Relaxed surfaces of Co2NiPt3 (P-3m1)

Miller indices refer to the conventional cell with roughly a = 5.3 Å, c = 6.5 Å. A slab's termination, or an adsorbate's site, needn't be the most stable one. Unless it was free, the lattice is the bulk crystal's, which may come from another functional.

A (0001) slab with O added as an adsorbate (Co24Ni12OPt36, net moment 72.2 μB), relaxed in r2SCAN with the first 36 atoms held:
73
Lattice="0 9.2194 0 -7.9842 4.6097 0 0 0 24.9321" pbc="T T F"
Ni -2.661 1.537 5.931
Pt 0 1.537 5.856
Pt -6.653 3.841 5.856
Pt -3.992 3.841 5.856
Pt -1.331 3.841 5.856
Ni -5.323 6.146 5.931
Pt -2.661 6.146 5.856
Ni 0 6.146 5.931
Pt -6.654 8.451 5.856
Pt -3.992 8.451 5.856
Pt -1.331 8.451 5.856
Pt -5.323 10.756 5.856
Co 0 0 7.94
Co -3.987 2.302 7.937
Co -1.336 2.302 7.937
Co -5.323 4.615 7.937
Co -2.661 4.61 7.94
Co 0 4.615 7.937
Co -6.649 6.912 7.937
Co -3.997 6.912 7.937
Co -1.326 6.912 7.937
Co -5.323 9.219 7.94
Co -2.661 9.225 7.937
Co -6.659 11.521 7.937
Pt -1.337 0.772 10.034
Ni -5.323 3.073 10.019
Pt -2.661 3.066 10.034
Ni 0 3.073 10.019
Pt -6.647 5.382 10.034
Pt -3.999 5.382 10.034
Pt -1.324 5.382 10.034
Pt -5.323 7.675 10.034
Ni -2.661 7.683 10.019
Pt 0 7.675 10.034
Pt -6.66 9.991 10.034
Pt -3.986 9.991 10.034
Ni -2.662 1.537 12.411
Pt -6.649 3.839 12.421
Pt -4.003 3.84 12.404
Pt -1.325 3.835 12.397
Ni -5.323 6.144 12.412
Pt -7.982 6.15 12.404
Pt -2.659 6.153 12.402
Pt -6.658 8.445 12.402
Pt -3.984 8.449 12.397
Pt -1.333 8.447 12.404
Ni -7.982 10.757 12.412
Pt -5.327 10.766 12.404
Co -0.001 0 14.519
Co -4.018 2.32 14.51
Co -1.331 2.305 14.491
Co -5.326 4.612 14.517
Co -2.665 4.601 14.487
Co -6.671 6.896 14.506
Co -3.98 6.915 14.487
Co -1.323 6.939 14.506
Co -7.979 9.209 14.487
Co -5.317 9.226 14.487
Co -2.662 9.22 14.491
Co -6.657 11.526 14.517
Ni -0.003 3.058 16.498
Ni -2.65 7.693 16.498
Pt -1.351 0.78 16.58
Ni -5.255 3.034 16.617
Pt -2.648 3.075 16.575
Pt -6.648 5.448 16.648
Pt -3.96 5.401 16.567
Pt -1.326 5.351 16.56
Pt -0.058 7.644 16.648
Pt -5.298 7.692 16.56
Pt -6.658 9.948 16.567
Pt -3.987 9.975 16.575
O -6.488 3.746 17.815

A (0001) slab with O added as an adsorbate (Co24Ni12OPt36, net moment 72.4 μB), relaxed in r2SCAN with the first 36 atoms held:
73
Lattice="0 9.2194 0 -7.9842 4.6097 0 0 0 24.9321" pbc="T T F"
Ni -2.661 1.537 5.931
Pt 0 1.537 5.856
Pt -6.653 3.841 5.856
Pt -3.992 3.841 5.856
Pt -1.331 3.841 5.856
Ni -5.323 6.146 5.931
Pt -2.661 6.146 5.856
Ni 0 6.146 5.931
Pt -6.654 8.451 5.856
Pt -3.992 8.451 5.856
Pt -1.331 8.451 5.856
Pt -5.323 10.756 5.856
Co 0 0 7.94
Co -3.987 2.302 7.937
Co -1.336 2.302 7.937
Co -5.323 4.615 7.937
Co -2.661 4.61 7.94
Co 0 4.615 7.937
Co -6.649 6.912 7.937
Co -3.997 6.912 7.937
Co -1.326 6.912 7.937
Co -5.323 9.219 7.94
Co -2.661 9.225 7.937
Co -6.659 11.521 7.937
Pt -1.337 0.772 10.034
Ni -5.323 3.073 10.019
Pt -2.661 3.066 10.034
Ni 0 3.073 10.019
Pt -6.647 5.382 10.034
Pt -3.999 5.382 10.034
Pt -1.324 5.382 10.034
Pt -5.323 7.675 10.034
Ni -2.661 7.683 10.019
Pt 0 7.675 10.034
Pt -6.66 9.991 10.034
Pt -3.986 9.991 10.034
Ni -2.661 1.536 12.416
Pt -0.002 1.544 12.402
Pt -6.647 3.838 12.406
Pt -3.998 3.836 12.411
Pt -1.323 3.837 12.398
Ni -5.325 6.144 12.411
Pt -2.66 6.15 12.402
Pt -6.656 8.448 12.402
Pt -3.984 8.447 12.398
Pt -1.339 8.449 12.402
Ni -7.983 10.759 12.411
Pt -5.321 10.763 12.411
Co -0.013 0.007 14.49
Co -3.962 2.288 14.502
Co -1.34 2.331 14.513
Co -5.318 4.561 14.522
Co -2.656 4.579 14.504
Co -6.669 6.916 14.484
Co -3.992 6.905 14.486
Co -1.34 6.927 14.484
Co -7.976 9.224 14.486
Co -5.294 9.23 14.504
Co -2.689 9.214 14.513
Co -6.609 11.545 14.522
Ni -0.013 3.065 16.491
Ni -2.661 7.698 16.491
Pt -1.316 0.76 16.577
Ni -5.413 3.125 16.635
Pt -6.66 5.393 16.564
Pt -3.987 5.409 16.572
Pt -1.333 5.405 16.555
Pt -5.347 7.671 16.555
Pt -0.016 7.681 16.564
Pt -6.678 9.968 16.572
Pt -2.598 3.113 16.661
Pt -3.995 9.913 16.661
O -4.161 2.402 17.808
